Relaxed point defects in ZrSbIr (F-43m)

Each is one defect in a periodic cell, named by the atoms that it adds and removes. Nearby atoms may have rearranged, and its site needn't be the most stable one. Unless it was free, the lattice is the bulk crystal's, which may come from another functional.

One interstitial Ir atom (Ir37Sb36Zr36, charge +3), relaxed in r2SCAN+rVV10:
109
Lattice="0 -6.3112 12.6224 12.6224 0 6.3112 -6.3112 12.6224 0" pbc="T T T"
Sb -3.155 6.31 0.004
Ir 1.57 1.583 1.591
Ir -1.575 4.737 1.578
Sb -0.003 0 3.152
Zr 3.163 -0.001 3.153
Zr 0.002 3.16 3.152
Sb 3.161 3.158 3.15
Zr -3.155 6.316 3.154
Sb -0.002 6.318 3.154
Sb -3.148 9.458 3.153
Zr 0 9.467 3.16
Sb 0 12.621 3.155
Ir 1.594 -1.592 4.721
Ir 4.729 1.579 4.739
Ir 1.599 4.757 4.712
Ir -1.576 7.883 4.745
Ir 4.741 7.896 4.726
Ir 1.578 11.047 4.733
Ir -1.578 1.581 4.819
Sb 0.066 3.224 6.244
Zr 0.054 -0.054 6.259
Sb 3.161 0.002 6.311
Zr 6.316 0.002 6.312
Sb 9.466 -0.001 6.305
Zr 12.611 0.012 6.322
Sb 6.307 3.145 6.318
Zr 3.163 3.159 6.308
Zr 9.469 3.15 6.315
Sb -3.157 6.316 6.314
Zr 0.004 6.319 6.312
Sb 3.161 6.319 6.308
Zr 6.307 6.31 6.315
Zr -3.148 9.465 6.313
Sb -0.001 9.473 6.31
Zr 3.156 9.468 6.311
Sb 6.301 9.468 6.317
Ir 4.725 -1.567 7.89
Ir -1.575 1.578 7.891
Ir 1.492 1.58 7.889
Ir 7.901 1.578 7.897
Ir -1.578 4.653 7.891
Ir 4.726 4.728 7.889
Ir -4.733 7.89 7.894
Ir 1.57 7.883 7.885
Ir 7.896 7.891 7.882
Ir 4.729 11.054 7.897
Zr 0.004 -3.163 9.469
Sb 3.159 -3.158 9.467
Sb 0.066 -0.068 9.533
Zr 3.163 0 9.469
Sb 6.309 0 9.458
Zr 9.467 -0.003 9.462
Sb -3.226 3.221 9.532
Zr 0.055 3.211 9.522
Sb 3.16 3.152 9.465
Zr 6.31 3.156 9.463
Sb 9.469 3.155 9.461
Zr -3.158 6.317 9.47
Sb -0.002 6.314 9.466
Zr 3.161 6.317 9.47
Sb 6.302 6.317 9.459
Zr -0.01 9.459 9.455
Sb 3.151 9.459 9.458
Zr 6.313 9.463 9.463
Ir 7.867 -1.597 11.024
Ir -1.58 1.579 10.958
Ir 4.734 1.576 11.044
Ir 7.875 4.75 11.032
Ir -1.581 7.879 11.038
Ir 1.599 -1.596 11.066
Ir 1.594 4.747 11.061
Ir -4.755 4.757 11.066
Ir 4.733 7.899 11.052
Sb -0.001 -3.16 12.624
Zr 3.168 -3.167 12.635
Sb 6.305 -3.165 12.618
Zr 9.467 -3.162 12.622
Sb 9.401 -0.069 12.556
Zr 0.001 -0.001 12.629
Sb 3.156 -0.002 12.626
Zr 6.308 -0.003 12.619
Zr -3.159 3.159 12.629
Sb -0.006 3.153 12.628
Zr 3.159 3.154 12.63
Sb 6.303 3.151 12.622
Zr 9.414 3.209 12.571
Sb -3.16 6.314 12.63
Zr 0.003 6.315 12.631
Sb 3.162 6.312 12.631
Zr 6.307 6.314 12.624
Sb 6.311 9.459 12.624
Ir 7.896 -4.726 14.201
Ir 4.746 -1.569 14.197
Ir 11.048 -1.496 14.203
Ir 1.569 1.58 14.192
Ir 7.973 1.577 14.198
Ir -1.577 4.729 14.195
Ir 4.741 4.724 14.203
Zr 6.309 -3.162 15.78
Sb 9.466 -3.164 15.775
Zr 9.413 -0.055 15.83
Zr 3.166 0.014 15.767
Sb 6.306 -0.001 15.776
Sb 3.148 3.155 15.777
Zr 6.306 3.156 15.781
Zr 3.157 6.308 15.778
Sb 6.302 6.311 15.778
Ir 11.046 -4.723 17.349
Ir 7.876 -1.592 17.371

Sb in place of one Zr atom (Ir36Sb37Zr35, charge +2, atomic moments summing to 0.6 μB), relaxed in r2SCAN+rVV10:
108
Lattice="0 -6.3112 12.6224 12.6224 0 6.3112 -6.3112 12.6224 0" pbc="T T T"
Ir 1.528 1.533 1.527
Ir -1.588 4.735 1.585
Zr 3.143 -0.012 3.144
Zr -0.018 3.144 3.15
Sb 3.138 3.141 3.138
Sb -0.007 0.005 3.221
Zr -3.156 6.308 3.163
Sb -0.003 6.31 3.155
Sb -3.154 9.461 3.159
Zr 0.001 9.462 3.155
Ir 1.579 -1.582 4.733
Ir -1.59 1.585 4.742
Ir 4.716 1.573 4.719
Ir 1.571 4.719 4.722
Ir -1.576 7.889 4.735
Ir 4.726 7.877 4.722
Ir 1.579 11.039 4.725
Sb -0.001 -3.154 6.311
Zr -0.007 -0.002 6.34
Sb 3.142 0.002 6.311
Zr 6.285 -0.002 6.309
Sb 9.397 0.003 6.311
Zr 3.147 3.148 6.307
Sb 6.303 3.142 6.306
Zr 9.474 3.143 6.326
Sb -0.009 3.158 6.316
Sb -3.156 6.312 6.311
Zr 0.001 6.307 6.312
Sb 3.15 6.303 6.302
Zr 6.312 6.276 6.306
Sb 9.463 6.309 6.311
Sb 6.308 9.391 6.307
Zr -3.15 9.467 6.311
Sb 0 9.466 6.309
Zr 3.164 9.467 6.298
Sb 6.309 12.603 6.309
Ir 4.775 11.081 7.843
Ir 4.733 -1.573 7.886
Ir 1.571 1.581 7.893
Ir 7.885 1.582 7.896
Ir -1.588 4.738 7.901
Ir 4.731 4.727 7.882
Ir -4.724 7.9 7.888
Ir 1.591 7.898 7.882
Ir 7.894 7.884 7.893
Zr 0.015 -3.162 9.478
Sb 3.165 -3.144 9.46
Sb -0.006 0.008 9.477
Zr 3.158 0.009 9.466
Sb 6.31 0 9.469
Zr 9.474 0.007 9.463
Sb -3.171 3.169 9.481
Zr -0.003 3.162 9.471
Sb 3.152 3.157 9.464
Zr 6.304 3.154 9.469
Sb 9.453 3.16 9.477
Zr -3.159 6.323 9.474
Sb 0.005 6.317 9.462
Zr 3.161 6.313 9.458
Sb 6.308 6.307 9.455
Zr 0.014 9.472 9.46
Sb 3.169 9.479 9.452
Zr 6.32 9.469 9.457
Ir 1.584 -1.571 11.039
Ir 7.904 -1.576 11.039
Ir -1.591 1.594 11.048
Ir 4.735 1.578 11.047
Ir 1.585 4.74 11.042
Ir 7.886 4.735 11.046
Ir -1.569 7.9 11.036
Ir 4.739 7.9 11.029
Ir -4.777 4.772 11.089
Zr 3.151 -3.164 12.607
Sb 6.321 -3.155 12.619
Zr 9.478 -3.156 12.624
Sb -0.001 -3.08 12.623
Zr -0.004 0.025 12.624
Sb 3.157 0 12.621
Zr 6.314 -0.005 12.625
Sb 9.463 0 12.632
Zr -3.164 3.16 12.632
Sb 0 3.166 12.619
Zr 3.158 3.154 12.616
Sb 6.31 3.153 12.623
Zr 9.459 3.158 12.637
Sb -3.089 6.318 12.618
Zr 0.03 6.314 12.622
Sb 3.168 6.315 12.615
Zr 6.315 6.313 12.597
Ir 7.909 -4.735 14.208
Ir 4.727 -1.594 14.196
Ir 11.046 -1.585 14.219
Ir 1.576 1.579 14.198
Ir 7.886 1.583 14.215
Ir -1.578 4.731 14.204
Ir 4.732 4.729 14.199
Sb 6.314 6.318 15.711
Sb 6.311 -6.311 15.775
Zr 6.312 -3.169 15.775
Sb 9.48 -3.169 15.791
Zr 3.15 -0.017 15.77
Sb 6.308 -0.013 15.775
Zr 9.465 -0.003 15.789
Sb 3.152 3.147 15.769
Zr 6.303 3.155 15.786
Zr 3.17 6.3 15.787
Ir 11.092 -4.775 17.406
Ir 7.897 -1.598 17.356

Sb in place of one Zr atom (Ir36Sb37Zr35, charge +3), relaxed in r2SCAN+rVV10:
108
Lattice="0 -6.3112 12.6224 12.6224 0 6.3112 -6.3112 12.6224 0" pbc="T T T"
Ir 1.524 1.531 1.519
Ir -1.586 4.735 1.584
Zr 3.141 -0.014 3.142
Zr -0.02 3.141 3.148
Sb 3.14 3.143 3.138
Sb -0.006 0.01 3.219
Zr -3.155 6.306 3.162
Sb -0.001 6.313 3.155
Sb -3.154 9.462 3.156
Zr 0.002 9.463 3.154
Ir 1.577 -1.583 4.728
Ir -1.59 1.582 4.739
Ir 4.714 1.569 4.716
Ir 1.571 4.716 4.719
Ir -1.575 7.89 4.733
Ir 4.727 7.874 4.721
Ir 1.581 11.039 4.725
Sb -0.001 -3.153 6.309
Zr -0.008 -0.005 6.339
Sb 3.141 0.003 6.31
Zr 6.282 -0.005 6.308
Sb 9.396 0.008 6.311
Zr 3.146 3.145 6.305
Sb 6.303 3.142 6.305
Zr 9.474 3.14 6.327
Sb -0.008 3.159 6.314
Sb -3.155 6.314 6.31
Zr 0.001 6.305 6.308
Sb 3.151 6.302 6.301
Zr 6.313 6.27 6.305
Sb 9.463 6.309 6.31
Sb 6.31 9.387 6.306
Zr -3.151 9.468 6.308
Sb 0.001 9.467 6.308
Zr 3.163 9.46 6.299
Sb 6.308 12.585 6.306
Ir 4.776 11.075 7.839
Ir 4.733 -1.574 7.884
Ir 1.57 1.579 7.891
Ir 7.884 1.578 7.895
Ir -1.587 4.737 7.899
Ir 4.731 4.724 7.88
Ir -4.722 7.899 7.887
Ir 1.591 7.896 7.88
Ir 7.895 7.881 7.892
Zr 0.02 -3.163 9.477
Sb 3.168 -3.141 9.458
Sb -0.004 0.01 9.477
Zr 3.158 0.009 9.464
Sb 6.31 0 9.469
Zr 9.473 0.001 9.462
Sb -3.168 3.17 9.479
Zr -0.001 3.161 9.471
Sb 3.153 3.158 9.464
Zr 6.303 3.151 9.469
Sb 9.452 3.161 9.476
Zr -3.156 6.321 9.472
Sb 0.007 6.318 9.46
Zr 3.162 6.309 9.457
Sb 6.31 6.305 9.454
Zr 0.015 9.47 9.457
Sb 3.168 9.477 9.451
Zr 6.318 9.463 9.456
Ir 1.586 -1.571 11.039
Ir 7.904 -1.58 11.038
Ir -1.589 1.594 11.048
Ir 4.736 1.577 11.047
Ir 1.587 4.739 11.043
Ir 7.887 4.734 11.045
Ir -1.567 7.898 11.034
Ir 4.741 7.898 11.028
Ir -4.777 4.769 11.091
Zr 3.153 -3.165 12.602
Sb 6.324 -3.154 12.619
Zr 9.48 -3.159 12.623
Sb 0.002 -3.069 12.623
Zr -0.002 0.027 12.624
Sb 3.16 0.003 12.622
Zr 6.314 -0.009 12.624
Sb 9.463 0 12.631
Zr -3.162 3.155 12.63
Sb 0.003 3.168 12.619
Zr 3.16 3.154 12.617
Sb 6.312 3.154 12.623
Zr 9.459 3.156 12.636
Sb -3.086 6.325 12.619
Zr 0.033 6.312 12.621
Sb 3.171 6.317 12.615
Zr 6.318 6.311 12.596
Ir 7.912 -4.738 14.209
Ir 4.728 -1.598 14.196
Ir 11.047 -1.588 14.219
Ir 1.578 1.581 14.198
Ir 7.886 1.581 14.215
Ir -1.579 4.731 14.203
Ir 4.736 4.729 14.203
Sb 6.317 6.323 15.711
Sb 6.313 -6.309 15.775
Zr 6.312 -3.174 15.774
Sb 9.482 -3.165 15.79
Zr 3.15 -0.02 15.768
Sb 6.311 -0.014 15.774
Zr 9.467 -0.006 15.789
Sb 3.156 3.149 15.771
Zr 6.306 3.149 15.786
Zr 3.172 6.299 15.788
Ir 11.098 -4.778 17.41
Ir 7.897 -1.602 17.355

One interstitial Ir atom (Ir37Sb36Zr36, charge +4, atomic moments summing to 0.6 μB), relaxed in r2SCAN+rVV10:
109
Lattice="0 -6.3112 12.6224 12.6224 0 6.3112 -6.3112 12.6224 0" pbc="T T T"
Sb -3.155 6.313 0.004
Ir 1.57 1.582 1.59
Ir -1.576 4.736 1.578
Sb -0.002 0.003 3.151
Zr 3.163 -0.003 3.153
Sb 6.311 0 3.155
Zr 0.002 3.159 3.152
Sb 3.161 3.16 3.151
Zr -3.155 6.315 3.154
Sb -0.002 6.32 3.155
Sb -3.147 9.46 3.152
Zr 0.001 9.466 3.159
Ir 1.595 -1.593 4.721
Ir 4.728 1.578 4.739
Ir 1.598 4.756 4.713
Ir -1.575 7.883 4.745
Ir 4.742 7.894 4.725
Ir 1.578 11.046 4.733
Ir -1.578 1.581 4.819
Sb 0.065 3.225 6.246
Zr 0.055 -0.056 6.257
Sb 3.161 0.005 6.311
Zr 6.316 0 6.311
Sb 9.466 0.001 6.304
Zr 12.611 0.01 6.322
Sb 6.307 3.148 6.319
Zr 9.468 3.149 6.315
Zr 3.161 3.158 6.309
Sb -3.156 6.319 6.314
Zr 0.004 6.318 6.312
Sb 3.161 6.32 6.309
Zr 6.307 6.308 6.315
Zr -3.148 9.463 6.313
Sb 0 9.476 6.311
Zr 3.156 9.466 6.31
Sb 6.302 9.47 6.316
Ir 4.726 -1.568 7.89
Ir -1.576 1.572 7.89
Ir 1.492 1.58 7.889
Ir 7.901 1.577 7.897
Ir -1.578 4.653 7.891
Ir 4.726 4.727 7.889
Ir -4.734 7.89 7.894
Ir 1.571 7.884 7.885
Ir 7.896 7.89 7.882
Ir 4.73 11.053 7.897
Zr 0.002 -3.167 9.469
Sb 3.158 -3.155 9.467
Sb 0.065 -0.063 9.533
Zr 3.163 0 9.468
Sb 6.31 0.004 9.458
Zr 9.467 -0.004 9.46
Sb -3.224 3.222 9.531
Zr 0.054 3.211 9.521
Sb 3.161 3.153 9.465
Zr 6.309 3.155 9.464
Sb 9.47 3.157 9.461
Zr -3.158 6.316 9.47
Sb -0.002 6.316 9.465
Zr 3.16 6.315 9.47
Sb 6.302 6.319 9.459
Zr -0.01 9.458 9.456
Sb 3.154 9.462 9.458
Zr 6.314 9.461 9.463
Ir 7.868 -1.597 11.024
Ir -1.58 1.579 10.957
Ir 4.734 1.576 11.044
Ir 7.876 4.749 11.032
Ir -1.581 7.879 11.038
Ir 1.598 -1.597 11.066
Ir 1.593 4.746 11.06
Ir -4.754 4.756 11.065
Ir 4.734 7.897 11.053
Sb -0.002 -3.158 12.623
Zr 3.166 -3.168 12.634
Sb 6.306 -3.161 12.62
Zr 9.467 -3.166 12.623
Sb 9.403 -0.065 12.556
Zr -0.001 -0.002 12.63
Sb 3.155 0.002 12.626
Zr 6.306 -0.003 12.62
Zr -3.158 3.157 12.628
Sb -0.006 3.154 12.628
Zr 3.159 3.152 12.629
Sb 6.303 3.152 12.622
Zr 9.414 3.21 12.571
Sb -3.159 6.317 12.63
Zr 0.003 6.313 12.63
Sb 3.162 6.313 12.631
Zr 6.307 6.312 12.624
Sb 6.311 9.462 12.624
Ir 7.895 -4.728 14.2
Ir 4.744 -1.57 14.197
Ir 11.048 -1.497 14.203
Ir 1.569 1.579 14.192
Ir 7.974 1.577 14.197
Ir -1.577 4.728 14.195
Ir 4.741 4.723 14.203
Zr 6.308 -3.165 15.78
Sb 9.467 -3.162 15.776
Zr 9.411 -0.058 15.832
Zr 3.165 0.012 15.768
Sb 6.306 0.002 15.776
Sb 3.148 3.157 15.777
Zr 6.307 3.155 15.78
Zr 3.157 6.306 15.778
Sb 6.303 6.312 15.778
Ir 11.045 -4.725 17.349
Ir 7.875 -1.594 17.372

Sb in place of one Zr atom (Ir36Sb37Zr35, charge +1), relaxed in r2SCAN+rVV10:
108
Lattice="0 -6.3112 12.6224 12.6224 0 6.3112 -6.3112 12.6224 0" pbc="T T T"
Ir 1.533 1.534 1.533
Ir -1.587 4.734 1.585
Zr 3.147 -0.012 3.147
Zr -0.012 3.145 3.15
Sb 3.139 3.137 3.139
Sb -0.006 -0.002 3.221
Zr -3.156 6.31 3.163
Sb -0.004 6.306 3.155
Sb -3.151 9.458 3.161
Zr 0.001 9.458 3.155
Ir 1.583 -1.583 4.735
Ir -1.588 1.586 4.742
Ir 4.719 1.575 4.721
Ir 1.572 4.72 4.723
Ir -1.575 7.887 4.737
Ir 4.725 7.88 4.722
Ir 1.577 11.038 4.724
Sb 0 -3.156 6.312
Zr -0.003 -0.001 6.337
Sb 3.145 -0.002 6.311
Zr 6.29 0 6.308
Sb 9.399 -0.003 6.31
Sb 6.304 3.142 6.306
Zr 9.475 3.145 6.321
Sb -0.009 3.156 6.315
Zr 3.15 3.151 6.307
Sb -3.157 6.31 6.313
Zr 0.002 6.308 6.314
Sb 3.15 6.303 6.302
Zr 6.313 6.284 6.306
Sb 9.463 6.307 6.312
Sb 6.307 9.396 6.307
Zr -3.148 9.466 6.313
Sb 0.001 9.465 6.308
Zr 3.166 9.473 6.296
Sb 6.31 12.62 6.31
Ir 4.775 11.085 7.845
Ir 4.736 -1.574 7.887
Ir 1.572 1.581 7.893
Ir 7.887 1.584 7.896
Ir -1.588 4.738 7.902
Ir 4.731 4.73 7.883
Ir -4.726 7.899 7.889
Ir 1.591 7.9 7.883
Ir 7.894 7.887 7.894
Zr 0.011 -3.163 9.478
Sb 3.164 -3.148 9.46
Zr 6.326 -3.149 9.461
Sb -0.006 0.004 9.476
Zr 3.159 0.007 9.465
Sb 6.311 -0.001 9.467
Zr 9.476 0.01 9.461
Sb -3.173 3.168 9.481
Zr -0.004 3.161 9.471
Sb 3.152 3.156 9.464
Zr 6.305 3.157 9.469
Sb 9.455 3.158 9.476
Zr -3.162 6.323 9.477
Sb 0.002 6.315 9.462
Zr 3.16 6.315 9.46
Sb 6.308 6.308 9.457
Sb 3.17 9.479 9.45
Zr 6.322 9.475 9.457
Ir 1.584 -1.574 11.038
Ir 7.904 -1.575 11.038
Ir -1.591 1.593 11.048
Ir 4.735 1.578 11.045
Ir 1.582 4.74 11.042
Ir 7.886 4.736 11.047
Ir -1.569 7.9 11.037
Ir 4.737 7.902 11.029
Ir -4.777 4.774 11.086
Zr 3.151 -3.164 12.611
Sb 6.32 -3.157 12.619
Zr 9.476 -3.154 12.623
Sb -0.002 -3.093 12.622
Zr -0.004 0.02 12.622
Sb 3.155 -0.004 12.619
Zr 6.314 -0.003 12.624
Sb 9.464 -0.002 12.63
Zr -3.165 3.164 12.633
Sb -0.002 3.162 12.62
Zr 3.154 3.152 12.615
Sb 6.307 3.152 12.622
Zr 9.459 3.16 12.637
Sb -3.091 6.31 12.617
Zr 0.025 6.314 12.623
Sb 3.164 6.312 12.615
Zr 6.312 6.315 12.6
Ir 7.906 -4.734 14.206
Ir 4.728 -1.592 14.196
Ir 11.045 -1.584 14.217
Ir 1.575 1.576 14.196
Ir 7.885 1.584 14.215
Ir -1.577 4.729 14.205
Ir 4.727 4.728 14.196
Sb 6.311 6.309 15.71
Zr 6.313 -3.166 15.775
Sb 9.479 -3.174 15.79
Zr 3.15 -0.015 15.77
Sb 6.307 -0.013 15.775
Zr 9.465 -0.002 15.786
Sb 3.147 3.143 15.766
Zr 6.298 3.16 15.786
Sb -0.001 6.307 15.775
Zr 3.167 6.298 15.785
Ir 11.088 -4.775 17.399
Ir 7.897 -1.595 17.356

One Zr vacancy (Ir36Sb36Zr35, charge -4), relaxed in r2SCAN+rVV10:
107
Lattice="0 -6.3112 12.6224 12.6224 0 6.3112 -6.3112 12.6224 0" pbc="T T T"
Ir -1.57 4.741 1.572
Ir 1.679 1.679 1.676
Sb 0.004 -0.004 2.998
Zr 0.017 3.152 3.146
Sb -3.162 9.469 3.15
Zr 3.157 0.011 3.151
Sb 6.307 0 3.157
Sb 3.182 3.184 3.181
Zr -3.154 6.311 3.151
Sb 0 6.304 3.154
Zr 3.163 6.328 3.166
Zr 0 9.472 3.157
Ir 1.579 -1.573 4.736
Ir -1.566 1.575 4.725
Ir 1.593 4.753 4.75
Ir -1.576 7.89 4.735
Ir 4.738 7.897 4.744
Ir 1.574 11.052 4.74
Ir 4.758 1.598 4.751
Zr 0.009 -0.001 6.265
Sb 3.174 -0.001 6.299
Zr 6.354 0.006 6.314
Sb 9.617 0.002 6.31
Zr -3.145 3.149 6.294
Sb 0.01 3.149 6.294
Zr 3.171 3.164 6.318
Sb 6.326 3.178 6.317
Zr 9.476 3.158 6.299
Sb -3.158 6.308 6.316
Zr 0.001 6.311 6.312
Sb 3.16 6.326 6.322
Zr 6.313 6.357 6.32
Zr -3.16 9.467 6.312
Sb 0.004 9.467 6.312
Zr 3.16 9.476 6.327
Sb 6.311 9.617 6.314
Ir 4.738 -1.579 7.891
Ir 1.592 1.579 7.88
Ir 7.889 1.583 7.887
Ir -1.562 4.719 7.871
Ir 4.735 4.744 7.904
Ir -4.739 7.884 7.885
Ir 1.559 7.874 7.906
Ir 7.885 7.887 7.891
Ir 4.634 10.945 7.99
Sb 0.005 -0.017 9.441
Sb -3.132 3.128 9.436
Zr -0.012 -3.163 9.466
Sb 3.144 -3.167 9.468
Zr 3.157 -0.009 9.464
Sb 6.316 0.001 9.461
Zr 9.474 -0.009 9.457
Zr 0.006 3.142 9.459
Sb 3.156 3.152 9.469
Zr 6.322 3.159 9.468
Sb 9.476 3.153 9.456
Zr -3.165 6.297 9.471
Sb -0.019 6.298 9.472
Zr 3.148 6.305 9.482
Sb 6.31 6.321 9.485
Sb 3.125 9.44 9.492
Zr -0.017 9.457 9.474
Zr 6.3 9.472 9.468
Ir -4.635 4.632 10.946
Ir 1.576 -1.574 11.041
Ir -1.561 1.556 11.026
Ir 4.731 1.582 11.042
Ir 1.568 4.721 11.046
Ir 7.892 4.733 11.049
Ir -1.586 7.881 11.05
Ir 7.865 -1.585 11.053
Ir 4.715 7.873 11.068
Sb -0.001 -3.309 12.618
Zr 3.145 -3.162 12.633
Sb 6.286 -3.158 12.622
Zr 9.454 -3.158 12.622
Sb -3.155 0.002 12.619
Zr 0.003 -0.042 12.617
Sb 3.15 -0.007 12.62
Zr 6.308 0.004 12.619
Sb 9.466 -0.002 12.597
Sb -0.013 3.135 12.622
Zr -3.16 3.155 12.611
Zr 3.153 3.155 12.632
Sb 6.307 3.159 12.628
Sb -3.314 6.305 12.624
Zr -0.046 6.304 12.624
Sb 3.129 6.303 12.638
Sb 6.308 9.463 12.618
Zr 6.306 6.309 12.665
Ir 7.862 -4.721 14.191
Ir 4.743 -1.553 14.208
Ir 11.035 -1.566 14.172
Ir 1.58 1.575 14.203
Ir 7.899 1.57 14.176
Ir -1.575 4.733 14.197
Ir 4.73 4.737 14.2
Sb 9.439 -3.13 15.75
Zr 6.312 -3.142 15.781
Sb 6.311 0.023 15.778
Zr 9.471 0.001 15.764
Sb 3.155 3.164 15.788
Zr 6.322 3.165 15.784
Zr 3.156 6.325 15.787
Sb 6.306 6.309 15.929
Ir 10.946 -4.63 17.257
Ir 7.88 -1.549 17.345

One Ir vacancy (Ir35Sb36Zr36, charge -3), relaxed in r2SCAN+rVV10:
107
Lattice="0 -6.3112 12.6224 12.6224 0 6.3112 -6.3112 12.6224 0" pbc="T T T"
Zr 0.147 0.151 0.148
Ir -1.59 4.751 1.567
Zr 3.01 0.144 3.01
Zr 0.149 3.012 3.007
Sb 0.04 0.04 3.115
Sb 3.116 3.112 3.111
Zr 3.152 6.291 3.149
Zr -0.001 9.465 3.147
Sb 6.279 -0.005 3.155
Zr -3.15 6.313 3.15
Sb -0.001 6.282 3.152
Sb -3.155 9.493 3.159
Ir 1.57 -1.588 4.748
Ir -1.59 1.574 4.745
Ir 4.748 1.587 4.745
Ir 1.589 4.748 4.744
Ir -1.576 7.888 4.738
Ir 4.736 7.892 4.735
Ir 1.578 11.042 4.732
Zr 0.006 0.005 6.293
Sb 3.159 -0.004 6.28
Zr 6.314 0.006 6.308
Sb 9.495 -0.003 6.308
Zr -3.148 3.153 6.308
Sb -0.002 3.156 6.277
Zr 3.156 3.15 6.29
Sb 6.317 3.158 6.306
Zr 9.487 3.154 6.315
Sb -3.158 6.313 6.318
Zr 0.005 6.305 6.307
Sb 3.157 6.31 6.307
Zr 6.317 6.317 6.313
Zr -3.162 9.468 6.313
Sb 0.001 9.463 6.311
Zr 3.161 9.474 6.316
Sb 6.311 9.496 6.313
Ir 4.74 -1.577 7.889
Ir 1.578 1.581 7.893
Ir 7.884 1.584 7.888
Ir -1.578 4.734 7.888
Ir 4.739 4.739 7.89
Ir -4.739 7.888 7.883
Ir 1.582 7.887 7.892
Ir 7.889 7.883 7.889
Ir 4.723 11.034 7.898
Zr 0.002 -3.16 9.486
Sb 3.153 -3.156 9.492
Zr 6.308 -3.159 9.471
Sb -0.003 -0.004 9.456
Zr 3.151 -0.003 9.463
Sb 6.318 -0.001 9.461
Zr 9.488 0.006 9.462
Sb -3.158 3.158 9.467
Zr 0.002 3.153 9.462
Sb 3.157 3.151 9.454
Zr 6.32 3.155 9.465
Sb 9.497 3.16 9.466
Zr -3.161 6.316 9.487
Sb -0.005 6.309 9.467
Zr 3.158 6.31 9.468
Sb 6.313 6.319 9.469
Sb 3.156 9.468 9.467
Zr 6.318 9.488 9.466
Ir 1.569 -1.563 11.027
Ir 7.889 -1.577 11.044
Ir -1.578 1.579 11.036
Ir 4.738 1.578 11.04
Ir -4.726 4.723 11.034
Ir 1.579 4.731 11.039
Ir 7.89 4.737 11.049
Ir -1.566 7.883 11.032
Ir 4.73 7.889 11.049
Sb 6.276 -3.156 12.618
Zr 9.462 -3.157 12.625
Sb 12.617 -3.154 12.628
Sb -3.154 0.006 12.62
Zr 0.005 -0.018 12.623
Sb 3.154 -0.034 12.615
Zr 6.31 -0.006 12.625
Sb 9.466 -0.001 12.617
Sb -0.005 3.148 12.617
Zr 3.154 3.149 12.621
Zr -3.158 3.174 12.628
Sb 6.31 3.153 12.623
Zr -0.021 6.314 12.627
Sb 3.143 6.307 12.623
Zr 6.312 6.313 12.629
Sb 0.039 -3.194 12.661
Sb -3.2 6.349 12.664
Zr 3.008 -3.3 12.767
Ir 7.894 -4.73 14.198
Ir 4.746 -1.561 14.207
Ir 11.036 -1.576 14.2
Ir 1.581 1.587 14.194
Ir 7.891 1.578 14.201
Ir -1.566 4.721 14.191
Ir 4.729 4.732 14.2
Zr 6.294 -3.161 15.774
Sb 9.457 -3.158 15.779
Sb 6.307 -0.001 15.777
Zr 9.469 -0.001 15.779
Sb 3.152 3.145 15.776
Zr 6.316 3.161 15.784
Zr 3.153 6.317 15.781
Sb 6.303 6.307 15.81
Ir 11.03 -4.724 17.344
Ir 7.89 -1.569 17.354
